Relaxed structures from a DFT study of an O vacancy near the interface of amorphous ZrO2 on amorphous Al2O3

They can include metastable forms and reference structures, such as a clean host or a free molecule. Learned potentials proposed many of the starting structures, and made any amorphous part.

A periodic cell (Al104O315Zr80, charge +1, net moment 1 μB), relaxed in HSE06:
499
Lattice="11 11 0 -11 11 0 0 0 23.5601" pbc="T T T"
Al 3.526 7.055 0.005
Al 3.308 18.125 0.078
O 0.739 4.49 0.201
Zr 0.038 6.525 0.224
O 0.718 15.503 0.153
Zr 0.024 17.547 0.167
O 7.131 7.266 0.449
Zr 1.102 9.455 0.392
Zr -6.357 13.189 0.419
Zr 4.623 13.2 0.439
Zr 1.095 20.448 0.397
O 3.837 5.328 0.542
O -3.943 7.216 0.516
O 2.302 11.121 0.547
O -1.381 14.075 0.519
O -1.369 3.047 0.569
O -8.714 11.125 0.621
O 3.753 16.402 0.555
Zr -2.861 12.761 0.769
Zr 8.109 12.78 0.823
O -1.019 8.188 1.042
Zr -2.99 8.882 1.049
Zr 8.041 8.899 1.042
Zr -6.52 9.963 1.06
Zr 4.446 9.966 1.079
O -0.917 19.267 1.057
O 1.625 18.562 1.296
O -6.635 7.747 1.44
O -2.42 10.904 1.35
O 8.531 10.922 1.398
O 1.412 7.587 1.506
O 4.345 7.649 1.508
O -3.577 4.954 1.601
O -3.591 15.991 1.585
O 0.872 1.909 1.744
O 0.883 12.937 1.663
O -4.702 9.791 1.76
O 6.275 9.758 1.759
Zr -5.642 5.758 1.895
Zr 5.324 5.654 2.008
O -6.622 11.994 1.989
O 4.291 11.999 1.999
O -5.993 14.59 2.033
O 4.976 14.62 2.014
O -0.772 5.754 2.13
O -0.78 16.836 2.111
Zr 0.011 3.786 2.242
Zr 0.043 14.797 2.153
O 0.624 9.918 2.31
O 0.699 20.832 2.4
O -4.036 12.589 2.473
O 6.889 12.571 2.561
O -7.708 9.822 2.703
O 3.208 9.76 2.681
Zr -8.938 11.512 2.787
Zr 2.06 11.564 2.763
Zr -0.334 8.096 3.005
O -2.472 8.938 3.1
O 8.463 8.915 3.108
O 1.613 15.317 3.12
Zr -0.36 19.034 3.062
Zr 2.99 7.804 3.296
Zr 2.989 18.879 3.261
O 1.512 4.167 3.41
Zr -2.689 5.329 3.391
O -4.311 6.675 3.376
Zr 7.362 10.738 3.409
Zr -3.55 10.791 3.417
Zr -2.677 16.31 3.361
O 3.947 17.095 3.381
O -4.359 17.636 3.419
O 3.882 5.983 3.467
O -1.472 14.586 3.547
O -1.522 3.572 3.6
Zr -5.751 13.288 3.574
Zr 5.166 13.363 3.606
O 1.245 18.092 3.928
O 1.25 7.005 4.045
O -7.724 12.604 4.047
O -1.863 11.678 4.146
O 9.034 11.729 4.076
O 3.301 12.564 4.123
O -3.997 14.893 4.185
O 6.947 14.916 4.221
O -1.52 6.931 4.365
O -4.858 9.537 4.445
O -1.627 17.925 4.379
O 6.039 9.535 4.457
O 1.009 11.714 4.481
Zr 2.703 15.947 4.645
O -9.848 11.442 4.721
O -6.51 14.789 4.737
O 4.44 14.889 4.73
Zr 2.75 4.787 4.814
Zr -3.444 7.942 4.842
Zr 7.451 7.912 4.868
O -0.018 8.987 4.882
O -4.37 12.337 4.942
Zr -2.572 13.454 4.969
Zr 8.313 13.49 5.024
O -0.164 19.941 4.96
O 3.519 8.315 5.148
O -7.494 8.366 5.126
O 6.492 12.434 5.154
Zr 10.25 10.839 5.4
Zr -0.584 10.794 5.532
O 8.42 9.707 5.615
O -3.378 5.959 5.679
O -2.461 9.618 5.691
O 1.839 14.382 5.685
O -3.48 16.987 5.782
Zr 0.234 7.112 5.885
Zr -8.453 12.339 5.942
Zr 2.341 12.381 5.974
Zr -5.059 15.626 6.019
Zr 5.892 15.763 5.992
O 1.968 3.261 6.125
Zr -6.11 9.363 6.132
Zr -0.074 18.153 6.062
O -1.038 1.822 6.204
Zr 4.793 9.443 6.167
O -6.676 11.349 6.224
O 1.637 16.926 6.163
O 1.836 5.848 6.324
O 4.163 11.403 6.317
O -0.958 12.87 6.272
O -0.75 16.178 6.304
O 4.192 16.88 6.466
O -4.46 8.225 6.592
O -3.163 14.455 6.628
O -3.15 3.534 6.694
O -0.588 5.445 6.676
O 4.274 5.7 6.677
O 6.532 8.332 6.663
O 1.32 10.845 6.797
O -5.958 14.066 7.098
O 4.968 14.258 7.185
Zr 0.767 15.129 7.241
O 1.125 8.078 7.426
O 1.177 19.179 7.364
Zr -2.436 5.338 7.542
O 10.08 10.455 7.456
Zr 5.765 12.395 7.485
Zr -2.46 16.224 7.525
Zr -3.091 9.503 7.634
Zr 7.832 9.713 7.569
O -1.032 10.409 7.596
O -9.279 11.496 7.59
Zr -5.192 12.271 7.596
O -1.55 18.328 7.635
O -3.188 11.75 7.709
O 7.822 11.799 7.678
Zr 2.915 17.888 7.658
Zr 1.021 4.171 7.758
Zr 2.99 6.878 7.839
O -2.06 7.582 7.901
O -7.203 8.695 7.947
O 5.853 10.347 7.936
O 1.592 13.314 7.931
O -4.536 5.307 7.965
O 3.796 8.753 7.977
O -5.097 10.195 7.967
O -4.514 16.069 8.035
Zr -1.37 1.623 8.235
Zr -1.431 12.565 8.253
O -0.893 3.676 8.442
O -0.964 14.715 8.415
Zr 0.757 9.837 8.451
O 1.558 16.48 8.541
Zr 0.794 20.855 8.472
O 2.879 3.372 8.819
O 1.534 5.747 8.866
O -6.91 11.849 8.879
O 4.022 12.004 8.922
Zr -6.063 15.173 8.913
Zr 5.151 15.236 9.015
O 6.194 13.424 9.235
O -4.883 13.421 9.282
O 4.199 6.07 9.428
O 4.119 17.05 9.442
O -0.011 0.687 9.539
O 8.429 9.299 9.464
O 0.015 11.718 9.537
O -2.342 16.611 9.531
O -2.293 5.588 9.568
Zr -6.637 9.934 9.557
Zr 4.343 10.053 9.58
Zr -8.78 12.557 9.58
O -2.556 9.499 9.655
O 3.259 14.642 9.747
Zr 2.267 12.801 9.791
O -8.757 10.319 9.923
O 2.21 10.434 9.851
Zr -1.501 18.452 9.9
Zr -1.621 7.579 9.954
O 0.102 19.725 10.024
O -2.026 2.182 10.121
O 0.09 8.685 10.062
O -2.03 13.178 10.11
O -5.177 8.478 10.201
O 5.804 8.525 10.166
O 2.427 7.612 10.29
O 2.318 18.399 10.302
Zr 2.183 16.337 10.473
O 0.838 3.946 10.629
Zr -1.402 4.04 10.633
O 0.865 14.746 10.645
Zr -1.395 15.068 10.599
O 5.867 10.985 10.683
O -5.25 10.953 10.787
Zr 1.597 5.894 10.942
O -5.584 15.071 11.028
Zr -6.491 7.241 11.124
Zr 4.517 7.268 11.061
Zr -5.431 12.916 11.134
Zr 5.607 12.913 11.11
O 5.642 15.07 11.058
O -0.36 17.083 11.097
O -0.458 6.192 11.202
Zr 7.314 9.633 11.173
Zr -3.742 9.692 11.263
O -7.38 12.79 11.314
Zr -0.799 0.871 11.477
O -7.28 9.05 11.524
O 3.767 9.191 11.519
Zr -0.83 11.89 11.46
O 3.701 12.626 11.472
O 1.284 1.497 11.648
Zr 1.644 9.162 11.578
O -2.551 18.854 11.557
Zr 1.598 19.949 11.575
O -2.624 7.894 11.651
O 1.288 12.463 11.758
O 8.234 11.349 11.925
O -2.797 11.409 11.969
O -2.816 15.449 12.063
O -0.776 2.773 12.248
O -2.728 4.496 12.18
O 3.217 5.987 12.22
O 6.164 6.554 12.178
O -0.823 13.772 12.239
Al -4.539 15.8 12.216
O 3.25 16.911 12.219
Al 0.924 3.231 12.271
Al -4.456 4.834 12.301
O -4.84 6.56 12.252
O -0.041 10.155 12.31
O -0.026 21.127 12.283
Al 0.882 14.207 12.37
O 1.143 7.442 12.83
Al -8.277 12.281 12.813
Al 2.735 12.268 12.935
O 6.459 13.116 12.93
O -4.546 13.19 12.934
Al -0.214 17.286 12.865
Al -0.329 6.372 12.983
O 1.141 18.462 13.031
O 0.702 4.891 13.131
O 6.995 9.102 13.135
Al -3.448 18.34 13.082
Al -3.508 7.392 13.172
O -4.069 9.142 13.223
O 0.671 15.794 13.236
O -8.88 10.529 13.358
O 2.116 10.498 13.402
O 2.183 2.937 13.507
Al 8.1 12.34 13.503
Al -2.9 12.401 13.523
O 2.204 13.918 13.559
O -1.906 17.306 13.644
O -6.753 11.703 13.711
O -1.945 6.377 13.768
O 9.826 11.772 13.821
Al 2.743 17.608 13.824
Al 2.812 6.606 13.856
O 4.223 11.689 13.862
O -1.183 11.796 13.854
Al -10.673 10.7 14.048
O -4.406 15.663 14.003
O -4.388 4.636 14.062
Al 0.301 10.716 14.075
Al -2.624 15.591 14.1
Al -2.611 4.561 14.171
O -7.474 8.221 14.177
O 3.516 8.219 14.19
O -2.367 2.826 14.437
Al 3.588 10.044 14.444
Al -7.42 10.066 14.389
Al -5.403 12.583 14.384
Al 5.624 12.552 14.419
O -2.351 13.876 14.441
O 4.382 5.912 14.677
O -3.997 11.526 14.714
O 7.026 11.466 14.695
O 4.376 16.901 14.677
Al 1.504 4.097 14.815
Al 6.871 9.69 14.809
O -4.252 7.334 14.941
O 6.781 7.351 14.889
Al -4.163 9.758 14.873
Al 1.516 15.084 14.861
O 0.836 1.225 15.068
Al -0.791 2.137 15.062
O 0.845 12.2 15.1
Al -0.788 13.148 15.098
O 1.917 5.853 15.238
Al -6.114 7.571 15.21
Al 4.921 7.591 15.201
Al -5.586 15.657 15.298
Al 5.391 15.65 15.319
O 1.945 16.823 15.266
O -0.202 3.883 15.429
O -5.837 9.545 15.438
O 5.197 9.516 15.404
O -0.195 9.637 15.386
O -0.179 20.666 15.388
O -5.804 13.863 15.544
O -0.171 14.833 15.514
O 5.22 13.851 15.559
O -2.791 9.201 15.839
O 8.233 9.191 15.819
O -7.925 10.856 15.907
O -2.588 5.203 15.989
O 3.041 10.771 15.975
O -2.592 16.235 15.953
Al -2.815 7.324 16.093
Al -2.797 18.319 16.072
O 2.347 3.215 16.157
Al 2.18 12.325 16.243
Al -8.834 12.36 16.207
O 2.379 14.177 16.186
O -1.034 7.094 16.39
O -1.022 18.093 16.36
Al 9.318 10.438 16.535
O -1.405 12.229 16.483
O 9.609 12.242 16.477
Al -0.792 5.188 16.628
Al -1.692 10.432 16.552
Al -0.782 16.192 16.608
Al 0.044 8.47 16.696
Al 0.049 19.472 16.673
O -6.675 7.387 16.873
O 4.355 7.411 16.859
Al 2.195 6.241 16.995
Al 2.214 17.24 17.006
Al -6.658 10.326 17.147
O -5.159 15.91 17.052
O 5.827 15.892 17.078
Al 4.338 10.312 17.193
Al -5.525 13.44 17.313
Al 5.477 13.438 17.327
O 1.61 18.92 17.339
O 1.61 7.916 17.358
O -5.733 11.77 17.415
O 5.253 11.768 17.404
Al -3.388 4.665 17.526
O -3.779 13.865 17.529
O 7.224 13.859 17.541
Al -3.371 15.675 17.504
O 0.673 5.505 17.563
O 0.674 16.51 17.56
O -3.645 7.145 17.686
Al -2.524 12.665 17.739
Al 8.491 12.67 17.742
O -3.628 18.164 17.67
O -0.65 9.717 17.813
O -2.993 10.981 17.812
O 8.017 10.989 17.804
O -0.653 20.716 17.806
O -8.573 12.554 17.918
Al 2.497 3.39 17.96
O 3.156 5.195 18.049
Al -5.386 7.635 18.016
Al 5.64 7.647 18.004
O 2.44 12.527 17.953
Al 2.502 14.374 17.98
O -1.443 4.361 18.122
O -1.468 15.367 18.094
O 3.155 16.176 18.076
O -5.459 9.366 18.18
O 5.561 9.375 18.2
O -8.038 10.082 18.362
O 2.979 10.053 18.426
Al 4.861 4.996 18.608
O -6.642 14.182 18.554
O 4.367 14.167 18.592
Al 4.86 15.986 18.639
Al 2.125 8.641 18.905
Al -4.106 10.218 18.898
Al 6.92 10.23 18.908
Al 2.13 19.664 18.868
O 1.123 14.544 19.145
O 1.143 3.558 19.156
Al 0.107 16.059 19.24
O -1.9 2.05 19.32
Al 0.107 5.049 19.256
O -3.404 5.107 19.267
O 5.298 6.591 19.344
O -1.884 13.04 19.305
O -3.41 16.12 19.255
O -5.709 6.582 19.367
Al -0.325 10.366 19.432
Al -8.354 11.512 19.425
Al -2.968 17.95 19.443
Al -0.325 21.382 19.42
Al -2.995 6.933 19.466
Al 2.652 11.496 19.463
O -1.261 6.805 19.693
O -3.345 8.818 19.688
O 7.697 8.839 19.689
O -10.172 11.642 19.75
O -1.239 17.81 19.654
Al -2.216 3.819 19.787
O 0.648 8.957 19.845
O 0.833 11.617 19.77
Al -2.224 14.818 19.762
O 0.664 19.983 19.829
O 3.009 7.908 20.226
O 1.116 17.218 20.2
O 3.02 18.916 20.171
O 1.103 6.204 20.251
O -4.334 11.401 20.266
O 6.68 11.41 20.282
Al 0.965 2.316 20.41
Al 0.963 13.303 20.394
O -5.714 15.428 20.42
O -8.281 13.002 20.454
O 2.717 12.996 20.472
O 5.307 15.425 20.456
Al -0.004 7.532 20.645
O -1.582 10.758 20.568
O 9.436 10.793 20.579
Al -7.066 14.219 20.584
Al 3.944 14.206 20.592
Al 0.015 18.545 20.606
O -7.299 10.625 20.745
Al -2.767 12.254 20.685
Al 8.236 12.274 20.716
O -0.79 15.208 20.745
O -0.771 4.185 20.769
O 3.71 10.627 20.794
O -3.23 14.001 20.998
O 7.783 14.022 21.043
Al 2.682 17.303 21.025
Al 5.753 6.054 21.117
Al 2.67 6.296 21.069
O -3.722 17.961 21.145
Al -5.299 6.067 21.178
O -3.752 6.946 21.177
O 2.947 4.516 21.396
Al -3.786 8.682 21.391
Al 7.25 8.69 21.394
Al -7.074 8.877 21.385
Al 3.953 8.887 21.396
Al -5.769 11.265 21.422
O 2.959 15.519 21.363
Al 5.253 11.269 21.455
O -5.982 13.216 21.598
O 5.027 13.206 21.613
O -5.372 9.352 21.664
O 5.656 9.352 21.662
Al -4.653 14.435 21.829
O -6.698 6.943 21.939
O 4.368 6.917 21.922
Al 6.341 14.446 21.851
O 0.448 2.401 22.139
O 0.435 13.401 22.109
Al -1.515 10.608 22.326
Al 9.506 10.643 22.329
O 0.06 19.05 22.314
O 0.096 8.025 22.352
O -2.558 12.008 22.454
O 8.453 12.032 22.495
O -4.585 16.051 22.525
Al -0.668 3.826 22.601
O -4.628 5.053 22.59
O -2.643 9.273 22.588
O 8.386 9.307 22.588
Al -0.672 14.841 22.561
O 1.945 17.346 22.689
O 2.019 6.368 22.791
O -1.59 5.466 22.986
O -1.594 16.488 22.961
O -7.903 8.916 23.06
O 3.175 8.86 23.112
O 0.036 10.91 23.059
Al 2.489 15.538 23.13
O 0.035 21.942 23.105
Al 2.498 4.511 23.165
O -5.949 11.313 23.204
O 5.073 11.308 23.241
O 2.765 13.764 23.449
Al 1.246 1.522 23.545
Al -3.272 5.683 23.531
Al 1.266 12.522 23.488
O -8.242 13.742 23.493
O -4.442 13.683 23.485
O 6.55 13.677 23.51
Al -3.277 16.7 23.505

A periodic cell (Al104O315Zr80), relaxed in HSE06:
499
Lattice="11 11 0 -11 11 0 0 0 23.5601" pbc="T T T"
Al 3.528 7.056 0.01
Al 3.3 18.125 0.085
O 0.746 4.49 0.194
Zr 0.041 6.527 0.227
O 0.723 15.503 0.152
Zr 0.025 17.548 0.166
O 7.148 7.282 0.427
Zr 1.116 9.46 0.382
Zr -6.353 13.188 0.43
Zr 4.633 13.199 0.434
Zr 1.094 20.45 0.406
O 3.837 5.328 0.546
O -3.946 7.218 0.5
O 2.311 11.126 0.535
O -1.378 14.075 0.521
O -1.36 3.045 0.567
O -8.708 11.12 0.619
O 3.755 16.403 0.552
Zr -2.862 12.764 0.768
Zr 8.119 12.775 0.818
O -1.037 8.176 1.042
Zr -2.998 8.884 1.05
Zr 8.049 8.912 1.045
Zr -6.528 9.958 1.063
Zr 4.46 9.968 1.084
O -0.905 19.271 1.055
O -2.417 10.907 1.333
O 1.639 18.556 1.288
O -6.632 7.745 1.442
O 8.559 10.92 1.373
O 1.411 7.601 1.477
O 4.352 7.646 1.513
O -3.572 4.959 1.596
O -3.597 16 1.579
O 0.888 1.911 1.741
O 0.894 12.942 1.66
O -4.708 9.797 1.758
O 6.287 9.766 1.768
Zr -5.632 5.758 1.891
Zr 5.313 5.65 2.028
O -6.654 11.996 2
O 4.293 11.997 1.99
O -5.997 14.587 2.039
O 4.984 14.614 2.005
O -0.765 5.739 2.116
O -0.777 16.837 2.105
Zr 0.019 3.787 2.244
Zr 0.056 14.801 2.156
O 0.624 9.935 2.294
O -4.062 12.582 2.449
O 0.704 20.832 2.4
O 6.89 12.553 2.528
O -7.707 9.813 2.712
O 3.207 9.762 2.673
Zr -8.916 11.523 2.792
Zr 2.067 11.567 2.761
Zr -0.33 8.124 2.998
O 8.473 8.913 3.107
O -2.48 8.964 3.096
O 1.625 15.312 3.127
Zr -0.366 19.044 3.066
Zr 3.002 7.814 3.317
Zr -2.673 16.314 3.35
Zr 2.991 18.868 3.268
O 1.516 4.177 3.414
Zr -2.677 5.335 3.392
O -4.309 6.684 3.357
Zr 7.373 10.745 3.442
Zr -3.555 10.801 3.421
O 3.953 17.083 3.378
O -4.356 17.636 3.425
O 3.88 5.987 3.482
O -1.462 14.59 3.542
O -1.509 3.577 3.601
Zr -5.757 13.285 3.589
Zr 5.192 13.347 3.593
O 1.238 18.098 3.929
O 1.239 7.054 4.005
O 9.066 11.736 4.046
O -1.858 11.692 4.138
O 3.329 12.536 4.128
O -7.722 12.618 4.073
O -3.977 14.9 4.186
O 6.959 14.902 4.2
O -1.524 6.953 4.328
O -4.863 9.545 4.441
O -1.628 17.917 4.376
O 6.039 9.522 4.457
O 1.021 11.718 4.478
O -9.843 11.449 4.702
O -6.485 14.806 4.735
O 4.467 14.861 4.731
Zr 2.739 15.918 4.653
Zr 2.751 4.77 4.834
Zr -3.441 7.948 4.829
Zr 7.455 7.917 4.875
O -0.025 9.009 4.879
O -4.358 12.343 4.923
Zr -2.561 13.466 4.969
Zr 8.343 13.484 5.021
O -0.165 19.931 4.967
O -7.488 8.342 5.133
O 6.536 12.39 5.091
O 3.539 8.335 5.157
Zr 10.265 10.839 5.391
Zr -0.58 10.809 5.53
O -3.361 5.961 5.645
O 8.413 9.738 5.581
O -2.466 9.633 5.687
O 1.857 14.356 5.683
O -3.483 17 5.801
Zr 0.249 7.127 5.881
Zr -8.475 12.325 5.971
Zr 2.37 12.368 5.978
Zr -5.045 15.622 6.033
Zr 5.936 15.746 5.979
Zr -0.055 18.123 6.047
O 1.986 3.268 6.138
Zr -6.11 9.362 6.133
O 1.65 16.89 6.147
O -1.015 1.818 6.185
Zr 4.817 9.449 6.193
O -6.671 11.348 6.208
O 1.882 5.934 6.265
O -0.949 12.882 6.279
O -0.741 16.153 6.294
O 4.194 11.412 6.354
O 4.202 16.846 6.45
O -0.599 5.489 6.619
O -4.454 8.223 6.58
O -3.151 14.457 6.629
O -3.165 3.551 6.661
O 4.284 5.661 6.739
O 6.56 8.358 6.675
O 1.328 10.845 6.792
O -5.949 14.058 7.094
O 5.008 14.249 7.191
Zr 0.777 15.107 7.234
O 1.122 8.093 7.444
O 10.086 10.42 7.434
O 1.187 19.117 7.36
Zr -2.393 5.337 7.538
O -9.236 11.305 7.533
Zr 5.821 12.401 7.524
Zr -2.449 16.229 7.529
Zr -3.093 9.502 7.629
Zr 7.87 9.765 7.564
O -1.033 10.424 7.594
Zr -5.217 12.262 7.612
Zr 2.934 17.862 7.639
O -1.523 18.293 7.641
O -3.202 11.753 7.709
O 7.861 11.823 7.652
Zr 2.976 6.878 7.841
Zr 1.08 4.039 7.858
O -4.511 5.323 7.948
O -2.061 7.599 7.909
O -7.187 8.665 7.943
O 1.628 13.303 7.938
O 3.811 8.756 7.988
O -5.101 10.181 7.964
O 5.88 10.357 7.972
O -4.495 16.056 8.047
Zr -1.219 1.663 8.251
Zr -1.449 12.567 8.256
O -0.955 3.752 8.421
O -0.949 14.712 8.428
Zr 0.755 9.851 8.452
O 1.584 16.448 8.533
Zr 0.78 20.794 8.469
O 2.893 3.37 8.837
O 1.553 5.734 8.867
O -6.937 11.825 8.851
Zr -6.069 15.182 8.91
O 4.081 12.03 8.993
Zr 5.191 15.253 9.002
O -4.914 13.417 9.289
O 6.251 13.444 9.251
O 4.2 6.077 9.449
O 4.139 17.044 9.435
O 8.437 9.289 9.461
O 0.007 11.73 9.541
Zr -8.846 12.51 9.541
O -2.356 16.596 9.539
O -0.001 0.576 9.553
O -2.302 5.613 9.58
Zr -6.652 9.926 9.551
Zr 4.355 10.058 9.593
O -2.562 9.515 9.658
O 3.303 14.629 9.743
O 2.216 10.456 9.845
Zr 2.267 12.808 9.813
O -8.762 10.268 9.925
Zr -1.509 18.435 9.905
Zr -1.625 7.594 9.956
O 0.112 19.65 10.046
O -1.94 2.172 10.116
O 0.088 8.706 10.069
O -2.046 13.177 10.112
O -5.18 8.476 10.205
O 5.807 8.533 10.184
O 2.418 7.627 10.288
O 2.343 18.374 10.319
Zr 2.225 16.308 10.461
O 0.819 3.962 10.618
Zr -1.399 4.06 10.626
Zr -1.401 15.067 10.602
O 5.864 10.985 10.73
O 0.906 14.721 10.652
O -5.261 10.957 10.773
Zr 1.601 5.902 10.926
O -5.588 15.075 11.033
Zr -6.492 7.24 11.127
Zr 4.517 7.272 11.068
Zr -5.455 12.92 11.142
Zr 5.564 12.921 11.089
O 5.645 15.081 11.056
O -0.384 17.046 11.108
O -0.452 6.208 11.202
Zr 7.326 9.636 11.171
Zr -3.756 9.698 11.26
O -7.388 12.789 11.314
Zr -0.795 0.872 11.48
O -7.276 9.042 11.543
O 3.757 9.198 11.525
Zr -0.84 11.888 11.459
O 3.668 12.642 11.502
O 1.272 1.5 11.635
Zr 1.637 9.169 11.577
O -2.554 18.85 11.563
Zr 1.6 19.934 11.575
O -2.626 7.907 11.656
O 1.267 12.447 11.783
O 8.239 11.353 11.918
O -2.806 11.41 11.977
O -2.822 15.448 12.072
O -2.727 4.499 12.181
O 3.214 5.995 12.22
O 6.16 6.555 12.186
O -0.829 13.776 12.233
Al -4.545 15.801 12.219
O 3.258 16.89 12.227
O -0.777 2.785 12.262
Al 0.922 3.236 12.259
Al -4.454 4.838 12.3
O -4.837 6.562 12.258
O -0.055 10.15 12.318
O -0.026 21.114 12.284
Al 0.878 14.201 12.379
O 1.146 7.454 12.844
Al -8.282 12.279 12.8
O 6.441 13.11 12.91
O -4.553 13.19 12.942
Al -0.218 17.273 12.868
Al -0.323 6.379 12.982
Al 2.714 12.262 12.958
O 1.139 18.443 13.034
O 0.708 4.898 13.127
O 6.998 9.103 13.138
Al -3.451 18.342 13.084
Al -3.508 7.399 13.171
O -4.078 9.146 13.225
O 0.658 15.782 13.253
O -8.884 10.531 13.356
O 2.105 10.49 13.414
O 2.175 2.934 13.5
Al 8.09 12.342 13.489
Al -2.908 12.403 13.526
O 2.194 13.914 13.573
O -6.758 11.701 13.712
O -1.911 17.306 13.652
O -1.942 6.381 13.767
O 9.82 11.769 13.815
Al 2.74 17.599 13.823
Al 2.798 6.613 13.852
O 4.208 11.687 13.877
O -1.189 11.799 13.859
Al -10.677 10.695 14.041
O -4.412 15.662 14.008
O -4.387 4.634 14.061
Al 0.291 10.713 14.076
Al -2.631 15.591 14.097
Al -2.609 4.56 14.163
O -7.482 8.217 14.184
O 3.515 8.219 14.195
O -2.379 2.822 14.433
Al -7.427 10.064 14.385
Al -5.411 12.582 14.386
Al 5.616 12.554 14.405
O -2.353 13.877 14.444
Al 3.581 10.04 14.45
O 4.372 5.91 14.681
O -4.003 11.527 14.722
O 7.018 11.47 14.687
O 4.376 16.9 14.682
Al 1.497 4.098 14.805
Al 6.868 9.695 14.807
O -4.254 7.335 14.942
O 6.776 7.347 14.892
Al -4.168 9.759 14.874
Al 1.51 15.08 14.869
Al -0.797 2.135 15.049
O 0.829 1.222 15.065
O 0.842 12.195 15.106
Al -0.793 13.146 15.103
O 1.908 5.854 15.237
Al -6.118 7.57 15.211
Al 4.918 7.587 15.202
Al 5.393 15.649 15.317
Al -5.594 15.656 15.299
O 1.946 16.817 15.27
O -0.21 3.884 15.419
O -5.841 9.543 15.441
O 5.195 9.517 15.409
O -0.204 9.637 15.392
O -0.182 20.663 15.386
O -5.812 13.862 15.548
O -0.173 14.825 15.528
O 5.22 13.851 15.554
O -2.796 9.2 15.84
O 8.23 9.192 15.816
O -7.93 10.853 15.906
O -2.59 5.204 15.986
O 3.032 10.761 15.984
O -2.593 16.233 15.956
Al -2.817 7.323 16.091
Al -2.799 18.318 16.069
O 2.338 3.215 16.151
Al 2.178 12.318 16.248
Al -8.839 12.359 16.2
O 2.377 14.17 16.192
O -1.038 7.094 16.393
O -1.024 18.093 16.362
Al 9.319 10.436 16.529
O -1.408 12.226 16.486
O 9.605 12.241 16.468
Al -0.794 5.187 16.623
Al -1.695 10.43 16.553
Al -0.784 16.191 16.611
Al 0.04 8.47 16.7
Al 0.048 19.471 16.672
O -6.678 7.386 16.875
O 4.354 7.414 16.861
Al 2.19 6.24 16.992
Al 2.214 17.237 17.007
Al -6.66 10.324 17.143
O -5.161 15.91 17.051
O 5.828 15.89 17.076
Al 4.34 10.306 17.193
Al -5.528 13.437 17.313
Al 5.476 13.435 17.321
O 1.609 18.918 17.337
O 1.607 7.915 17.36
O -5.737 11.767 17.417
O 5.249 11.766 17.402
Al -3.388 4.662 17.522
O -3.783 13.863 17.53
O 7.223 13.856 17.538
Al -3.374 15.673 17.503
O 0.67 5.503 17.561
O 0.672 16.51 17.561
O -3.646 7.147 17.685
Al -2.527 12.663 17.741
Al 8.491 12.668 17.736
O -3.628 18.165 17.669
O -0.654 9.717 17.818
O -2.997 10.979 17.813
O 8.017 10.987 17.8
O -0.653 20.717 17.802
O -8.573 12.553 17.912
Al 2.496 3.389 17.954
O 3.154 5.194 18.043
Al -5.387 7.634 18.015
Al 5.64 7.647 18.003
O 2.438 12.522 17.957
Al 2.503 14.369 17.983
O -1.444 4.357 18.116
O -1.467 15.365 18.097
O 3.154 16.173 18.077
O -5.461 9.365 18.18
O 5.564 9.374 18.203
O 2.982 10.049 18.431
O -8.039 10.08 18.36
Al 4.858 4.996 18.606
O -6.645 14.182 18.55
O 4.368 14.164 18.588
Al 4.86 15.984 18.638
Al 2.125 8.638 18.907
Al -4.109 10.216 18.901
Al 6.927 10.226 18.909
Al 2.131 19.662 18.867
O 1.122 14.542 19.146
O 1.144 3.557 19.152
Al 0.106 16.058 19.24
O -1.895 2.047 19.312
Al 0.109 5.048 19.255
O -3.402 5.107 19.262
O 5.295 6.59 19.342
O -1.883 13.038 19.305
O -3.41 16.12 19.252
O -5.709 6.579 19.365
Al -0.326 10.365 19.437
Al -8.353 11.512 19.421
Al -2.965 17.949 19.439
Al -0.324 21.381 19.417
Al -2.995 6.932 19.464
Al 2.655 11.492 19.467
O -1.235 17.805 19.65
O -1.259 6.803 19.691
O -3.344 8.818 19.688
O 7.707 8.838 19.689
O -10.17 11.641 19.745
Al -2.214 3.817 19.78
O 0.649 8.954 19.845
O 0.835 11.613 19.774
Al -2.224 14.817 19.762
O 0.663 19.98 19.825
O 1.106 6.204 20.248
O 3.011 7.907 20.227
O 1.119 17.216 20.196
O 3.021 18.917 20.169
O -4.335 11.4 20.266
O 6.684 11.409 20.277
Al 0.965 2.315 20.408
O -8.28 13.002 20.449
Al 0.964 13.301 20.395
O -5.715 15.428 20.415
O 2.719 12.994 20.472
O 5.309 15.423 20.452
Al -0.004 7.53 20.647
O -1.583 10.758 20.571
O 9.44 10.794 20.576
Al -7.066 14.218 20.584
Al 3.947 14.205 20.592
Al 0.017 18.542 20.604
O -7.299 10.625 20.745
Al -2.768 12.253 20.684
Al 8.241 12.273 20.709
O -0.791 15.206 20.746
O -0.768 4.181 20.763
O 3.715 10.625 20.795
O -3.236 13.999 20.99
O 7.781 14.019 21.027
Al 2.685 17.303 21.024
Al 5.755 6.053 21.113
Al 2.672 6.296 21.071
O -3.719 17.958 21.137
Al -5.299 6.066 21.178
O -3.753 6.945 21.171
O 2.949 4.516 21.393
Al -3.786 8.68 21.392
Al 7.259 8.686 21.396
Al -7.073 8.875 21.387
Al 3.961 8.884 21.397
Al -5.77 11.266 21.427
O 2.962 15.518 21.359
Al 5.26 11.266 21.453
O -5.981 13.214 21.594
O 5.031 13.203 21.608
O 5.664 9.35 21.652
O -5.372 9.353 21.663
Al -4.654 14.434 21.828
Al 6.346 14.443 21.847
O -6.697 6.942 21.936
O 4.372 6.916 21.922
O 0.455 2.401 22.137
O 0.439 13.404 22.109
O 0.095 8.026 22.349
Al -1.518 10.612 22.333
Al 9.511 10.647 22.329
O 0.057 19.046 22.309
O -2.557 12.015 22.451
O 8.462 12.038 22.483
O -4.581 16.052 22.517
Al -0.662 3.827 22.601
O -4.624 5.051 22.583
O -2.646 9.277 22.587
O 8.394 9.311 22.584
Al -0.67 14.842 22.565
O 1.945 17.344 22.684
O 2.024 6.369 22.787
O -1.588 5.464 22.976
O -1.592 16.486 22.96
O -7.9 8.915 23.06
O 3.188 8.861 23.111
O 0.04 10.913 23.052
Al 2.493 15.539 23.128
O 0.046 21.944 23.096
Al 2.502 4.512 23.163
O -5.948 11.314 23.211
O 5.087 11.304 23.237
O 2.774 13.766 23.443
Al 1.253 1.519 23.544
Al -3.267 5.684 23.527
Al 1.274 12.526 23.486
O -8.233 13.741 23.487
O -4.444 13.687 23.481
O 6.559 13.675 23.499
Al -3.278 16.707 23.501
